Relaxed surfaces of GeSeSO6 (P213)

Miller indices refer to the conventional cell with roughly a = 7.7 Å. A slab's termination, or an adsorbate's site, needn't be the most stable one. Unless it was free, the lattice is the bulk crystal's, which may come from another functional.

A (111) slab (12 Ge, 72 O, 12 S and 12 Se atoms), relaxed in r2SCAN+rVV10 with the first 51 atoms held:
108
Lattice="10.8063 0 0 5.4031 9.3585 0 0 0 28.8912" pbc="T T F"
O 4.274 2.084 11.267
O 6.864 2.66 11.267
O 5.071 4.615 11.267
O 11.898 2.412 11.362
O 6.946 7.207 11.362
O 13.574 9.098 11.362
S 4.415 0.57 11.585
S 8.105 3.539 11.585
S 3.689 5.25 11.585
Se 11.655 2.63 13.041
Se 7.256 7.309 13.041
Se 13.508 8.778 13.041
O 4.167 0.59 13.118
O 8.212 3.314 13.118
O 3.83 5.455 13.118
O 6.793 0.458 13.396
O 2.404 3.247 13.396
O 7.013 5.653 13.396
O 9.35 0.497 13.504
O 1.158 1.012 13.504
O 5.701 7.849 13.504
O 9.673 5.461 13.66
O 12.047 5.647 13.66
O 10.699 7.61 13.66
Se 5.403 3.12 14.426
S 10.806 6.239 14.383
Ge 8.162 4.646 14.467
Ge 13.508 4.745 14.467
Ge 10.749 9.326 14.467
Ge 0 0 14.56
O 5.337 1.643 15.287
O 6.715 3.8 15.287
O 4.158 3.915 15.287
O 9.341 3.582 15.503
O 13.84 6.299 15.503
O 9.238 8.836 15.503
O 10.474 1.495 15.679
O 15.081 8.323 15.679
O 6.864 8.899 15.679
O 12.35 4.087 15.773
O 8.171 5.978 15.773
O 11.898 8.651 15.773
S 2.702 0.419 15.996
S 9.092 2.13 15.996
S 4.415 6.809 15.996
O 2.809 0.194 17.53
O 9.233 2.336 17.53
Se 12.66 4.19 17.453
Se 8.105 5.659 17.453
O 4.167 6.829 17.53
Se 11.655 8.869 17.453
O 6.437 0.673 6.775
O 2.768 3.448 6.775
O 7.005 5.238 6.775
Se 7.039 0.968 8.217
Se 2.722 2.779 8.217
Se 6.449 5.612 8.217
O 12.006 3.673 8.895
O 7.984 6.483 8.895
O 12.429 8.561 8.895
O 5.618 1.529 9.12
O 3.918 3.729 9.12
O 6.673 4.101 9.12
O 10.648 1.383 9.185
O 15.091 8.53 9.185
O 6.68 8.805 9.185
Se 10.806 6.239 9.548
S 0 0 9.894
Ge 5.403 3.12 10.037
Ge 10.832 3.065 10.07
Ge 8.044 7.804 10.07
Ge 13.543 7.848 10.07
O 10.32 4.829 10.426
O 12.271 6.522 10.426
O 9.829 7.366 10.426
O 3.033 0.033 11.034
O 9.261 2.61 11.034
O 3.915 6.715 11.034
O 7.805 0.136 17.949
O 1.619 2.531 17.949
O 11.108 4.735 17.851
O 6.786 6.691 17.949
O 9.353 6.73 17.851
O 11.958 7.252 17.851
O 6.36 2.122 18.553
O 4.061 2.79 18.553
O 5.789 4.447 18.553
Ge 2.781 1.416 18.883
Ge 8.19 1.7 18.883
Ge 5.239 6.242 18.883
Se 0 0 18.955
Ge 10.806 6.239 19.017
S 5.403 3.12 19.286
O 1.317 0.719 19.796
O 9.525 0.781 19.796
O 5.368 7.858 19.796
O 3.978 0.632 19.926
O 8.27 3.129 19.926
O 3.961 5.598 19.926
O 9.547 5.232 19.968
O 12.308 5.652 19.968
O 10.564 7.833 19.968
S 9.761 3.761 20.579
S 13.475 6.573 20.579
S 9.183 8.383 20.579
O 9.481 3.844 21.982
O 13.543 6.289 21.982
O 9.395 8.585 21.982

A (100) slab (8 Ge, 48 O, 8 S and 8 Se atoms), relaxed in r2SCAN+rVV10:
72
Lattice="7.6412 0 0 0 7.6412 0 0 0 29.4" pbc="T T F"
O 0.639 4.463 6.373
O 3.111 0.49 6.701
Se 1.521 5.399 7.311
S 2.448 1.459 7.54
O 0.181 6.185 8.287
O 3.704 2.169 8.351
O 2.027 4.238 8.611
O 1.887 0.592 8.83
O 4.161 5.609 9.002
Ge 0.151 0.098 9.139
Ge 3.712 3.818 9.078
O 7.392 1.919 9.157
O 5.664 3.594 9.211
O 5.894 7.544 9.265
S 6.374 2.598 10.133
Se 5.21 6.296 10.189
O 3.548 3.533 10.859
O 7.368 3.557 10.885
O 0.333 7.373 10.926
O 3.998 7.242 10.972
Se 2.469 2.383 11.546
S 1.236 6.294 11.611
O 0.184 5.609 12.508
O 3.594 1.672 12.614
O 1.768 3.484 12.643
O 1.945 7.202 12.642
Ge 7.563 3.729 12.756
Ge 3.814 7.459 12.811
O 7.342 1.889 12.939
O 5.712 4.016 12.936
O 5.643 -0.001 13.059
O 3.956 5.602 13.114
S 5.011 4.902 14.009
Se 6.341 1.157 14.11
O 0.106 3.961 14.606
O 3.523 0.027 14.691
O 4.118 3.848 14.709
O 7.535 0.141 14.794
Se 1.3 4.978 15.29
S 2.63 1.081 15.391
O 3.685 1.781 16.286
O 1.998 3.82 16.341
O 1.929 0.195 16.464
O 0.299 5.71 16.461
Ge 3.827 3.638 16.589
Ge 0.079 7.55 16.644
O 5.696 3.381 16.758
O 4.047 5.493 16.786
O 5.873 7.305 16.757
O 7.457 1.788 16.892
S 6.405 2.474 17.789
Se 5.172 6.204 17.854
O 3.643 3.421 18.428
O 7.308 3.552 18.474
O 0.273 7.378 18.515
O 4.093 7.353 18.541
Se 2.431 2.476 19.211
S 1.268 6.418 19.267
O 1.748 3.724 20.135
O 0.25 5.74 20.243
O 1.977 7.414 20.189
Ge 7.49 3.918 20.261
Ge 3.93 7.639 20.322
O 3.48 1.788 20.398
O 5.754 4.412 20.57
O 5.614 0.418 20.789
O 3.937 5.99 21.049
O 7.461 2.365 21.113
S 5.193 5.28 21.86
Se 6.12 1.579 22.089
O 4.53 4.311 22.699
O 7.003 0.642 23.027

A (110) slab (8 Ge, 48 O, 8 S and 8 Se atoms), relaxed in r2SCAN+rVV10 with the first 28 atoms held:
72
Lattice="7.6412 0 0 0 10.8063 0 0 0 26.7437" pbc="T T F"
Se 6.331 2.702 11.173
O 1.802 5.47 11.723
S 2.609 1.714 12.021
Ge 7.601 5.46 12.021
Se 5.131 8.953 12.021
Ge 0.04 0 12.078
O 1.907 0.332 12.129
O 5.84 10.509 12.088
O 5.734 5.511 12.353
S 1.212 8.105 13.009
O 0.159 6.972 13.15
O 3.662 1.573 13.154
O 3.984 9.196 13.267
O 0.311 9.345 13.257
O 4.131 4.162 13.486
O 0.163 4.311 13.477
O 7.482 1.129 13.589
O 3.979 6.536 13.594
S 5.032 5.403 13.735
O 1.913 7.997 14.391
O 5.728 2.37 14.615
S 6.429 0.988 14.723
Ge 3.861 2.702 14.665
O 2.019 2.999 14.656
Se 1.31 4.555 14.723
Ge 3.78 8.048 14.723
O 5.622 8.038 15.02
Se 2.51 0 15.571
O 5.236 0.178 6.453
S 4.965 0.013 7.841
O 3.576 1.529 8.01
O 4.014 9.617 8.031
O 0.059 9.673 8.05
O 7.224 6.175 8.168
O 5.561 7.73 9.097
O 2.077 8.263 9.143
Se 1.179 9.901 9.167
S 6.315 6.232 9.288
Ge 3.851 8.226 9.343
Ge 3.849 2.488 9.373
O 5.61 2.747 9.591
O 3.048 3.943 9.965
Se 2.228 5.517 10.044
O 3.606 6.475 10.163
O 7.251 6.606 10.569
O 0.279 9.626 10.679
O 3.54 1.417 10.805
O 4.013 9.302 10.777
O 7.443 1.447 10.896
O 7.418 3.969 10.886
O 3.622 1.254 15.848
O 7.361 1.284 15.938
O 3.597 9.539 15.858
O 0.193 4.205 15.967
O 4.1 3.882 16.065
O 3.43 6.902 16.175
O 7.426 7.033 16.58
Se 6.049 7.991 16.7
O 6.868 9.565 16.778
O 1.79 10.761 17.153
Ge 0.029 0.214 17.371
Ge 0.03 5.281 17.401
S 2.494 7.276 17.456
Se 4.999 3.607 17.577
O 5.897 5.245 17.601
O 1.74 5.778 17.646
O 3.403 7.333 18.575
O 7.396 1.173 18.733
O 3.88 3.834 18.694
O 0.193 3.89 18.712
S 1.144 2.688 18.902
O 1.415 2.523 20.291

A (210) slab (12 Ge, 72 O, 12 S and 12 Se atoms), relaxed in r2SCAN+rVV10 with the first 42 atoms held:
108
Lattice="7.6412 0 0 0 17.0862 0 0 0 24.1879" pbc="T T F"
O 3.662 14.803 10.249
Ge 7.601 1.763 10.403
O 4.078 5.785 10.361
O 0.258 6.175 10.41
Ge 3.78 10.197 10.367
O 7.482 14.244 10.522
O 5.622 10.095 10.647
O 5.734 1.706 10.734
O 4.131 0.068 11.383
O 0.163 0.212 11.421
O 3.51 8.617 11.38
Se 5.131 5.076 11.508
O 7.478 8.561 11.519
S 6.429 13.752 11.552
O 3.563 11.204 11.924
O 5.728 15.097 11.887
S 5.032 1.167 12.011
O 0.159 2.84 11.952
Se 2.51 12.546 12.044
Ge 3.861 15.396 12.04
O 5.84 6.531 12.063
Ge 0.04 6.816 12.148
Se 6.331 9.666 12.144
O 2.019 15.681 12.125
O 3.979 2.286 12.236
S 1.212 3.959 12.177
O 1.907 7.116 12.301
O 7.384 11.008 12.264
S 2.609 8.46 12.636
Se 1.31 0.05 12.68
O 3.657 13.651 12.669
O 3.984 4.913 12.767
O 0.311 5.058 12.805
O 7.33 13.595 12.808
O 1.913 3.42 13.454
O 1.802 12.118 13.541
O 3.662 7.968 13.666
Ge 3.78 3.363 13.784
Ge 7.601 12.015 13.821
O 4.078 16.037 13.778
O 0.258 16.427 13.827
O 7.482 7.409 13.939
Ge 3.773 16.976 6.785
O 7.296 3.612 6.969
O 5.387 8.778 7.079
O 5.653 16.915 7.174
O 2.222 11.348 7.576
O 7.588 6.699 7.853
O 3.987 6.935 7.887
O 3.513 15.392 7.94
Se 5.037 12.025 7.969
O 7.604 15.39 8.044
S 6.352 3.454 8.059
O 5.601 4.851 8.216
O 5.983 13.449 8.152
O 3.35 0.967 8.301
S 4.972 8.158 8.319
O 0.593 9.635 8.285
Se 2.378 2.365 8.486
O 2.042 5.295 8.585
S 1.329 10.82 8.563
Se 6.372 16.493 8.647
Ge 3.838 5.279 8.669
O 7.418 0.744 8.822
Ge 0.092 13.722 8.808
O 3.676 3.394 8.898
O 3.804 9.184 8.857
O 0.211 11.909 8.867
O 1.923 13.889 8.884
Se 1.085 6.808 8.976
S 2.636 15.277 9.188
O 7.164 3.365 9.411
O 4.36 11.895 9.484
O 2.001 10.714 9.951
O 1.778 1.979 10.053
O 5.598 3.147 14.134
O 5.821 11.499 14.237
O 0.539 10.317 14.704
O 3.343 1.761 14.777
S 6.457 6.936 15
Se 4.906 15.404 15.212
O 7.496 1.732 15.29
O 5.743 8.323 15.304
O 4.031 10.303 15.321
O 7.625 13.029 15.331
O 3.598 4.382 15.366
Ge 3.913 8.49 15.38
Se 2.551 5.719 15.541
Ge 0.018 16.933 15.519
S 5.149 11.392 15.625
O 5.863 16.917 15.603
Se 6.198 2.761 15.702
O 7.17 4.159 15.887
O 4.414 12.577 15.903
S 1.151 14.054 15.869
O 1.781 0.275 15.972
O 2.163 8.763 16.035
S 2.532 1.672 16.129
O 3.783 6.822 16.144
O 7.334 6.82 16.248
Se 1.216 10.187 16.219
O 0.166 15.277 16.301
O 3.768 15.513 16.335
O 6.043 10.864 16.612
O 1.832 5.297 17.014
O 1.566 13.434 17.109
O 3.476 1.514 17.219
Ge 7.594 5.236 17.403
